Relaxed structures from a DFT study of rutile TiO2; (001) film at -3% biaxial strain

They can include metastable forms, forms that only their symmetry keeps from distorting, and reference structures, such as a clean host or a free molecule. Many lattices were held, and may come from another functional. Learned potentials proposed many of the starting structures, and made any amorphous part.

A crystal, started in the rutile structure (TiO2), relaxed in r2SCAN+rVV10 while clamped as a (001) film:
{"group": "P4_2/mnm", "cell": {"a": 4.446, "c": 3.016}, "sites": [["O", "4f", 0.196, 0.804, 0.5], ["Ti", "2a", 0, 0, 0]]}

A crystal, started in the rutile structure (TiO2), relaxed in LDA while clamped as a (001) film:
{"group": "P4_2/mnm", "cell": {"a": 4.415, "c": 2.985}, "sites": [["O", "4f", 0.1961, 0.8039, 0.5], ["Ti", "2a", 0, 0, 0]]}
